Relaxed structures: Cm AlGa3N4(010) [wurtzite (11-20)] on Cmc21 Gd3GaO6(110)

2 cells of AlGa3N4(010) on 3 of Gd3GaO6(110), with [001] along [001]; the film is strained by +4.2% and −0.5% in the plane and −0.7% along its normal. The learned potential PET-MAD placed the film on the substrate, for up to three pairs of terminations. DFT then relaxed up to 6 Å on each side of the interface, with the rest of the substrate held and the rest of the film rigid, and the same atoms of each slab alone.

The interface (24 Al, 90 Ga, 54 Gd, 96 N and 108 O atoms), relaxed in r2SCAN+rVV10:
372
Lattice="5.4484 0 0 0 21.4222 0 0 0 51.84" pbc="T T F"
O 1.18 6.855 6.664
O 1.18 13.996 6.664
O 1.18 21.137 6.664
O 1.304 2.862 6.915
Gd 0.459 4.82 6.941
O 1.304 10.003 6.915
Gd 0.459 11.96 6.941
O 1.304 17.143 6.915
Gd 0.459 19.101 6.941
Ga 0.491 1.279 7.395
Ga 0.491 8.42 7.395
Ga 0.491 15.561 7.395
O 4.146 1.398 7.714
O 4.146 8.539 7.714
O 4.146 15.68 7.714
O 4.213 4.799 8.185
O 4.213 11.94 8.185
O 4.213 19.081 8.185
Gd 2.949 6.745 8.29
Gd 2.949 13.886 8.29
Gd 2.949 21.027 8.29
O 1.555 4.996 8.749
O 1.555 12.137 8.749
O 1.555 19.278 8.749
Gd 2.767 3.044 8.82
Gd 2.767 10.184 8.82
Gd 2.767 17.325 8.82
O 1.464 1.11 9.066
O 1.464 8.251 9.066
O 1.464 15.392 9.066
O 4.154 6.877 10.171
O 4.154 14.018 10.171
O 4.154 21.159 10.171
Gd 0.008 4.856 10.352
Gd 0.008 11.997 10.352
Gd 0.008 19.137 10.352
O 4.22 2.964 10.555
O 4.22 10.104 10.555
O 4.22 17.245 10.555
O 1.492 3.222 10.841
O 1.492 10.363 10.841
O 1.492 17.504 10.841
Gd 0.26 1.367 10.953
Gd 0.26 8.508 10.953
Gd 0.26 15.649 10.953
O 1.312 6.468 11.563
O 1.312 13.609 11.563
O 1.312 20.75 11.563
Ga 3.138 6.652 11.7
Ga 3.138 13.793 11.7
Ga 3.138 20.934 11.7
O 4.097 5.167 12.311
O 4.097 12.308 12.311
O 4.097 19.448 12.311
Gd 2.968 3.183 12.432
Gd 2.968 10.324 12.432
Gd 2.968 17.465 12.432
O 3.892 0.855 12.772
O 3.892 7.995 12.772
O 3.892 15.136 12.772
O 1.168 1.53 13.31
O 1.168 8.67 13.31
O 1.168 15.811 13.31
Gd 0.243 6.341 13.65
Gd 0.243 13.482 13.65
Gd 0.243 20.623 13.65
O 1.372 4.358 13.771
O 1.372 11.499 13.771
O 1.372 18.64 13.771
Ga 0.413 2.873 14.382
Ga 0.413 10.013 14.382
Ga 0.413 17.154 14.382
O 4.043 3.081 14.549
O 4.043 10.222 14.549
O 4.043 17.363 14.549
Gd 2.968 1.04 15.118
Gd 2.968 8.181 15.118
Gd 2.968 15.322 15.118
O 4.209 6.309 15.301
O 4.209 13.449 15.301
O 4.209 20.59 15.301
O 1.485 6.579 15.517
O 1.485 13.72 15.517
O 1.485 20.861 15.517
Gd 2.716 4.657 15.806
Gd 2.716 11.798 15.806
Gd 2.716 18.939 15.806
O 1.372 2.607 15.966
O 1.372 9.748 15.966
O 1.372 16.889 15.966
O 4.097 1.363 17.079
O 4.097 8.504 17.079
O 4.097 15.644 17.079
Gd 5.44 6.453 17.239
Gd 5.44 13.594 17.239
Gd 5.44 20.735 17.239
O 4.209 4.531 17.528
O 4.209 11.672 17.528
O 4.209 18.813 17.528
O 1.485 4.802 17.744
O 1.485 11.943 17.744
O 1.485 19.084 17.744
Gd 0.243 2.929 17.927
Gd 0.243 10.07 17.927
Gd 0.243 17.211 17.927
O 1.318 0.888 18.496
O 1.318 8.029 18.496
O 1.318 15.17 18.496
Ga 3.138 1.097 18.663
Ga 3.138 8.238 18.663
Ga 3.138 15.379 18.663
O 4.097 6.752 19.273
O 4.097 13.893 19.273
O 4.097 21.034 19.273
Gd 2.968 4.769 19.395
Gd 2.968 11.91 19.395
Gd 2.968 19.05 19.395
O 3.892 2.44 19.734
O 3.892 9.581 19.734
O 3.892 16.722 19.734
O 1.168 3.115 20.273
O 1.168 10.256 20.273
O 1.168 17.396 20.273
Gd 0.243 0.786 20.613
Gd 0.243 7.927 20.613
Gd 0.243 15.068 20.613
O 1.372 5.944 20.734
O 1.372 13.084 20.734
O 1.372 20.225 20.734
Ga 0.397 4.476 21.299
Ga 0.398 11.593 21.306
Ga 0.439 18.741 21.356
O 4.042 4.71 21.48
O 4.037 11.773 21.511
O 4.07 18.907 21.546
Gd 2.942 2.635 22.024
Gd 2.976 16.923 22.127
O 4.2 0.774 22.244
Gd 2.95 9.763 22.221
O 4.214 7.929 22.287
O 4.199 15.072 22.276
O 1.484 1.019 22.44
O 1.493 8.094 22.464
O 1.49 15.332 22.471
Gd 2.723 13.362 22.712
Gd 2.723 6.222 22.788
Gd 2.739 20.565 22.764
O 1.366 4.258 22.864
O 1.359 11.371 22.881
O 1.429 18.462 22.932
O 4.078 3.087 23.886
Gd 5.429 0.946 24.198
Gd 0.05 8.059 24.196
O 4.119 10.076 24.244
Gd 5.404 15.046 24.174
O 4.218 13.1 24.376
O 4.294 20.302 24.388
O 4.232 6.221 24.514
O 1.493 13.533 24.63
O 4.441 17.079 24.564
O 1.55 20.735 24.747
Gd 0.215 4.438 24.784
O 1.527 6.303 24.883
Gd 0.369 11.517 24.871
Gd 0.372 18.846 24.932
O 1.433 9.487 25.006
O 1.278 2.538 25.192
Ga 3.042 2.759 25.451
O 3.844 1.218 25.838
Ga 3.005 9.881 25.766
Gd 2.879 13.596 26.229
O 4.571 14.945 26.326
O 2.146 16.77 26.339
Gd 3.098 20.704 26.311
O 3.826 4.13 26.435
Gd 3.2 6.429 26.355
Ga 3.994 16.926 26.447
O 4.097 8.56 26.532
O 2.286 11.459 26.495
O 4.414 18.951 26.76
N 5.006 11.1 27.852
N 1.519 19.271 27.927
N 1.304 8.473 28.024
Al 5.029 9.213 27.954
Ga 1.441 17.338 27.99
N 4.97 0.169 28.097
N 1.131 3.158 28.113
Ga 4.854 3.947 28.059
N 4.856 5.885 28.058
Ga 1.271 11.846 28.111
N 1.431 13.802 28.09
Ga 5.246 14.749 28.089
N 5.075 16.677 28.094
Ga 0.988 1.31 28.197
Al 5.205 19.747 28.187
Ga 0.993 6.714 28.424
Ga 4.121 11.845 29.428
N 2.209 0.482 29.494
Ga 4.018 1.114 29.512
Al 2.14 3.794 29.536
Ga 2.267 9.203 29.526
N 4.105 13.877 29.461
N 2.309 16.489 29.541
N 3.912 3.134 29.55
N 2.199 5.767 29.557
Ga 3.969 6.582 29.632
N 4.104 8.561 29.556
N 2.302 11.167 29.572
Al 2.326 14.537 29.555
Ga 4.099 17.266 29.625
Ga 2.32 19.902 29.551
N 4.149 19.226 29.67
N 4.96 0.445 31.136
Ga 1.317 1.179 31.134
Ga 4.918 3.818 31.111
N 4.937 5.829 31.143
N 1.313 8.509 31.136
Al 4.986 9.211 31.114
N 5.008 11.158 31.081
Ga 1.376 11.894 31.125
N 1.431 13.9 31.134
Ga 5.02 14.534 31.109
Ga 1.379 17.216 31.115
N 1.34 19.228 31.126
N 1.327 3.19 31.159
Ga 1.307 6.52 31.201
N 5.015 16.52 31.158
Al 5.009 19.917 31.176
N 2.251 0.478 32.683
Ga 4.07 1.165 32.698
N 4.014 3.161 32.703
Al 2.239 3.829 32.694
N 2.258 5.781 32.701
Ga 4.059 6.545 32.717
N 4.11 8.553 32.692
Ga 2.258 9.21 32.693
N 2.27 11.192 32.697
Ga 4.097 11.866 32.666
N 4.059 13.864 32.676
Al 2.279 14.55 32.698
N 2.28 16.5 32.696
Ga 4.086 17.241 32.701
N 4.118 19.254 32.72
Ga 2.271 19.904 32.696
N 4.991 0.438 34.263
Ga 1.353 1.18 34.263
N 1.392 3.193 34.263
Ga 4.985 3.838 34.263
N 4.984 5.834 34.263
Ga 1.357 6.515 34.263
N 1.313 8.518 34.263
Al 4.985 9.196 34.263
N 4.991 11.149 34.263
Ga 1.353 11.891 34.263
N 1.392 13.904 34.263
Ga 4.985 14.549 34.263
N 4.984 16.545 34.263
Ga 1.357 17.226 34.263
N 1.313 19.229 34.263
Al 4.985 19.907 34.263
N 2.26 0.478 35.833
Ga 4.081 1.159 35.833
N 4.038 3.162 35.833
Al 2.261 3.841 35.833
N 2.267 5.793 35.833
Ga 4.077 6.536 35.833
N 4.116 8.548 35.833
Ga 2.26 9.193 35.833
N 2.26 11.19 35.833
Ga 4.081 11.87 35.833
N 4.038 13.873 35.833
Al 2.261 14.552 35.833
N 2.267 16.505 35.833
Ga 4.077 17.247 35.833
N 4.116 19.259 35.833
Ga 2.26 19.904 35.833
N 4.991 0.438 37.403
Ga 1.353 1.18 37.403
N 1.392 3.193 37.403
Ga 4.985 3.838 37.403
N 4.984 5.834 37.403
Ga 1.357 6.515 37.403
N 1.313 8.518 37.403
Al 4.985 9.196 37.402
N 4.991 11.149 37.403
Ga 1.353 11.891 37.403
N 1.392 13.904 37.403
Ga 4.985 14.549 37.403
N 4.984 16.545 37.403
Ga 1.357 17.226 37.403
N 1.313 19.229 37.403
Al 4.985 19.907 37.402
N 2.26 0.478 38.972
Ga 4.081 1.159 38.973
N 4.038 3.162 38.973
Al 2.261 3.841 38.972
N 2.267 5.793 38.973
Ga 4.077 6.536 38.973
N 4.116 8.548 38.972
Ga 2.26 9.193 38.972
N 2.26 11.19 38.972
Ga 4.081 11.87 38.973
N 4.038 13.873 38.973
Al 2.261 14.552 38.972
N 2.267 16.505 38.973
Ga 4.077 17.247 38.973
N 4.116 19.259 38.972
Ga 2.26 19.904 38.972
N 4.991 0.438 40.543
Ga 1.353 1.18 40.542
N 1.392 3.193 40.542
Ga 4.985 3.838 40.542
N 4.984 5.834 40.542
Ga 1.357 6.515 40.543
N 1.313 8.518 40.543
Al 4.985 9.196 40.542
N 4.991 11.149 40.543
Ga 1.353 11.891 40.542
N 1.392 13.904 40.542
Ga 4.985 14.549 40.542
N 4.984 16.545 40.542
Ga 1.357 17.226 40.543
N 1.313 19.229 40.543
Al 4.985 19.907 40.542
N 2.248 0.485 42.121
Ga 4.075 1.166 42.09
N 4.048 3.167 42.111
Al 2.266 3.842 42.085
N 2.257 5.794 42.114
Ga 4.069 6.536 42.092
N 4.119 8.552 42.102
Ga 2.265 9.202 42.086
N 2.248 11.196 42.121
Ga 4.075 11.877 42.09
N 4.048 13.878 42.111
Al 2.266 14.554 42.085
N 2.257 16.505 42.114
Ga 4.069 17.247 42.092
N 4.119 19.263 42.102
Ga 2.265 19.913 42.086
N 4.985 0.421 43.7
Ga 1.326 1.173 43.735
N 1.382 3.181 43.674
Ga 5.003 3.84 43.725
N 4.987 5.829 43.698
Ga 1.339 6.512 43.733
N 1.311 8.515 43.688
Al 5 9.182 43.702
N 4.985 11.133 43.7
Ga 1.326 11.884 43.735
N 1.382 13.892 43.674
Ga 5.003 14.551 43.725
N 4.987 16.54 43.698
Ga 1.339 17.223 43.733
N 1.311 19.226 43.688
Al 5 19.893 43.702
Ga 3.892 1.291 45.027
Al 2.452 3.957 44.992
Ga 3.871 6.656 45.03
Ga 2.438 9.341 45.014
Ga 3.892 12.002 45.027
Al 2.452 14.668 44.992
Ga 3.871 17.367 45.03
Ga 2.438 20.052 45.014
N 4.031 3.112 45.214
N 2.283 5.731 45.212
N 4.073 8.481 45.159
N 4.031 13.823 45.214
N 2.283 16.442 45.212
N 4.073 19.192 45.159
N 2.252 0.448 45.26
N 2.252 11.159 45.26

The strained slab of Cm AlGa3N4(010) [wurtzite (11-20)] alone (24 Al, 72 Ga and 96 N atoms), relaxed in r2SCAN+rVV10:
192
Lattice="5.4484 0 0 0 21.4222 0 0 0 30.72" pbc="T T F"
N 4.968 5.814 6.716
N 4.968 16.525 6.716
N 4.998 0.385 6.763
N 1.328 3.136 6.817
N 1.295 8.478 6.765
N 4.998 11.096 6.763
N 1.328 13.847 6.817
N 1.295 19.189 6.765
Ga 1.139 1.308 6.942
Ga 1.16 6.653 6.942
Ga 1.139 12.019 6.942
Ga 1.16 17.364 6.942
Ga 5.143 3.994 6.955
Al 5.165 9.32 6.978
Ga 5.143 14.705 6.955
Al 5.165 20.032 6.978
Ga 4.054 1.161 8.243
Ga 4.042 6.535 8.24
Ga 4.054 11.872 8.243
Ga 4.042 17.246 8.24
N 2.253 0.479 8.28
N 4.021 3.16 8.287
Al 2.26 3.833 8.269
N 2.253 5.785 8.277
N 4.095 8.543 8.304
Ga 2.267 9.204 8.252
N 2.253 11.19 8.28
N 4.021 13.871 8.287
Al 2.26 14.544 8.269
N 2.253 16.497 8.277
N 4.095 19.254 8.305
Ga 2.267 19.916 8.252
N 4.973 0.444 9.867
Ga 1.335 1.188 9.88
N 1.382 3.202 9.88
Ga 4.979 3.855 9.885
N 4.962 5.85 9.859
Ga 1.34 6.527 9.882
N 1.313 8.528 9.871
Al 4.979 9.202 9.892
N 4.973 11.155 9.867
Ga 1.335 11.899 9.88
N 1.382 13.914 9.88
Ga 4.979 14.566 9.885
N 4.962 16.561 9.859
Ga 1.34 17.238 9.882
N 1.313 19.24 9.871
Al 4.979 19.913 9.892
N 2.252 0.489 11.436
Ga 4.073 1.167 11.429
N 4.03 3.168 11.437
Al 2.253 3.846 11.436
N 2.256 5.796 11.435
Ga 4.063 6.543 11.431
N 4.097 8.553 11.443
Ga 2.248 9.21 11.434
N 2.252 11.2 11.436
Ga 4.073 11.879 11.429
N 4.03 13.879 11.437
Al 2.253 14.557 11.436
N 2.256 16.507 11.435
Ga 4.063 17.254 11.431
N 4.097 19.265 11.443
Ga 2.248 19.921 11.434
N 4.98 0.447 13.003
Ga 1.342 1.19 13.003
N 1.381 3.202 13.002
Ga 4.974 3.847 13.002
N 4.973 5.843 13.002
Ga 1.346 6.524 13.003
N 1.302 8.527 13.003
Al 4.974 9.206 13.002
N 4.98 11.159 13.003
Ga 1.342 11.901 13.003
N 1.381 13.913 13.002
Ga 4.974 14.559 13.002
N 4.973 16.555 13.002
Ga 1.346 17.236 13.003
N 1.302 19.238 13.003
Al 4.974 19.917 13.002
N 2.248 0.488 14.572
Ga 4.07 1.169 14.573
N 4.027 3.171 14.573
Al 2.25 3.85 14.572
N 2.256 5.803 14.573
Ga 4.066 6.545 14.572
N 4.105 8.558 14.572
Ga 2.249 9.203 14.572
N 2.248 11.199 14.572
Ga 4.07 11.88 14.573
N 4.027 13.883 14.573
Al 2.25 14.561 14.572
N 2.256 16.514 14.573
Ga 4.066 17.256 14.572
N 4.105 19.269 14.572
Ga 2.249 19.914 14.572
N 4.98 0.447 16.143
Ga 1.342 1.19 16.142
N 1.381 3.202 16.142
Ga 4.974 3.847 16.142
N 4.973 5.843 16.142
Ga 1.346 6.524 16.143
N 1.302 8.527 16.143
Al 4.974 9.206 16.142
N 4.98 11.159 16.143
Ga 1.342 11.901 16.142
N 1.381 13.913 16.142
Ga 4.974 14.559 16.142
N 4.973 16.555 16.142
Ga 1.346 17.236 16.143
N 1.302 19.238 16.143
Al 4.974 19.917 16.142
N 2.248 0.488 17.712
Ga 4.07 1.169 17.712
N 4.027 3.171 17.712
Al 2.25 3.85 17.712
N 2.256 5.803 17.712
Ga 4.066 6.545 17.712
N 4.105 8.558 17.712
Ga 2.249 9.203 17.712
N 2.248 11.199 17.712
Ga 4.07 11.88 17.712
N 4.027 13.883 17.712
Al 2.25 14.561 17.712
N 2.256 16.514 17.712
Ga 4.066 17.256 17.712
N 4.105 19.269 17.712
Ga 2.249 19.914 17.712
N 4.98 0.447 19.282
Ga 1.342 1.19 19.282
N 1.381 3.202 19.282
Ga 4.974 3.847 19.282
N 4.973 5.843 19.282
Ga 1.346 6.524 19.282
N 1.302 8.527 19.282
Al 4.974 9.206 19.282
N 4.98 11.159 19.282
Ga 1.342 11.901 19.282
N 1.381 13.913 19.282
Ga 4.974 14.559 19.282
N 4.973 16.555 19.282
Ga 1.346 17.236 19.282
N 1.302 19.238 19.282
Al 4.974 19.917 19.282
Ga 4.064 1.176 20.829
Al 2.255 3.852 20.825
Ga 4.058 6.546 20.832
N 4.108 8.562 20.841
Ga 2.254 9.211 20.825
Ga 4.064 11.887 20.829
Al 2.255 14.563 20.825
Ga 4.058 17.257 20.832
N 4.108 19.273 20.841
Ga 2.254 19.922 20.825
N 2.237 0.495 20.861
N 4.037 3.176 20.851
N 2.246 5.803 20.854
N 2.237 11.206 20.861
N 4.037 13.887 20.851
N 2.246 16.514 20.854
N 4.974 0.431 22.44
N 1.371 3.19 22.414
N 4.976 5.838 22.437
N 1.3 8.525 22.428
Al 4.989 9.191 22.442
N 4.974 11.142 22.44
N 1.371 13.901 22.414
N 4.976 16.549 22.437
N 1.3 19.236 22.428
Al 4.989 19.903 22.442
Ga 1.315 1.183 22.474
Ga 4.992 3.849 22.464
Ga 1.328 6.521 22.472
Ga 1.315 11.894 22.474
Ga 4.992 14.56 22.464
Ga 1.328 17.232 22.472
Al 2.441 3.966 23.732
Al 2.441 14.678 23.732
Ga 3.881 1.3 23.767
Ga 3.86 6.665 23.769
Ga 2.427 9.351 23.753
Ga 3.881 12.011 23.767
Ga 3.86 17.376 23.769
Ga 2.427 20.062 23.753
N 4.062 8.49 23.898
N 4.062 19.201 23.898
N 2.241 0.458 24
N 4.02 3.122 23.953
N 2.271 5.741 23.951
N 2.241 11.169 24
N 4.02 13.833 23.953
N 2.271 16.452 23.951
